Relaxed crystal structures

Be2WMoN4 (Pmn21), relaxed in r2SCAN:
{"group": "Pmn2_1", "cell": {"a": 2.847, "b": 4.93, "c": 10.062}, "sites": [["Be", "2a", 0, 0.0836, -0.0007], ["Be", "2a", 0, 0.4163, 0.5], ["Mo", "2a", 0, 0.7514, 0.2156], ["W", "2a", 0, 0.7513, 0.717], ["N", "2a", 0, 0.081, 0.5769], ["N", "2a", 0, 0.4147, 0.0775], ["N", "2a", 0, 0.081, 0.8389], ["N", "2a", 0, 0.4145, 0.3393]]}

Mg2WMoN4 (Pmmn), relaxed in r2SCAN:
{"group": "Pmmn", "origin": 2, "cell": {"a": 2.91, "b": 10.544, "c": 5.041}, "sites": [["Mg", "4e", 0.25, -0.0014, 0.2496], ["Mo", "2a", 0.25, 0.25, 0.9183], ["W", "2b", 0.25, 0.75, 0.5853], ["N", "4e", 0.25, 0.1276, 0.5805], ["N", "4e", 0.25, 0.6271, 0.914]]}

Mg14W14N28H (P-6), relaxed in r2SCAN:
{"group": "P-6", "cell": {"a": 7.726, "c": 10.573}, "sites": [["H", "1a", 0, 0, 0], ["Mg", "2g", 0, 0, 0.2502], ["Mg", "6l", 0.2853, 0.8563, 0.2509], ["Mg", "6l", 0.7141, 0.1425, 0.2511], ["W", "3j", 0.2471, 0.0495, 0], ["W", "3j", 0.5228, 0.9043, 0], ["W", "1e", "2/3", "1/3", 0], ["W", "3k", 0.7618, 0.9523, 0.5], ["W", "3k", 0.4761, 0.0954, 0.5], ["W", "1d", "1/3", "2/3", 0.5], ["N", "6l", 0.7587, 0.9515, 0.1233], ["N", "6l", 0.4775, 0.0953, 0.1231], ["N", "2h", "1/3", "2/3", 0.1225], ["N", "6l", 0.238, 0.0476, 0.3773], ["N", "6l", 0.5235, 0.9048, 0.3774], ["N", "2i", "2/3", "1/3", 0.3773]]}

LiAlMo2N4 (Pnnm), relaxed in r2SCAN:
{"group": "Pnnm", "cell": {"a": 4.95, "b": 10.168, "c": 2.861}, "sites": [["Li", "2a", 0, 0, 0], ["Al", "2c", 0, 0.5, 0], ["Mo", "4g", 0.345, 0.7437, 0], ["N", "4g", 0.34, 0.1175, 0], ["N", "4g", 0.3072, 0.3734, 0]]}

Mg2WMoN4 (Pbcm), relaxed in r2SCAN:
{"group": "Pbcm", "cell": {"a": 5.821, "b": 5.041, "c": 10.544}, "sites": [["Mg", "4c", 0.1243, 0.25, 0], ["Mg", "4c", 0.6257, 0.25, 0], ["Mo", "4d", 0.1247, 0.9152, 0.25], ["W", "4d", 0.6253, 0.9183, 0.25], ["N", "8e", 0.1269, 0.581, 0.1271], ["N", "8e", 0.6231, 0.5857, 0.1276]]}

Mg2WMoN4 (Pm), relaxed in r2SCAN:
{"group": "Pm", "cell": {"a": 5.163, "b": 2.968, "c": 5.546, "beta": 110.41}, "sites": [["Mo", "1a", 0.035, 0, 0], ["W", "1b", 0.4575, 0.5, -0.0035], ["Mg", "1b", -0.0133, 0.5, 0.4819], ["Mg", "1a", 0.5099, 0, 0.5139], ["N", "1b", 0.248, 0.5, 0.2616], ["N", "1a", 0.2528, 0, 0.7353], ["N", "1a", 0.7304, 0, 0.2211], ["N", "1b", 0.7567, 0.5, 0.776]]}
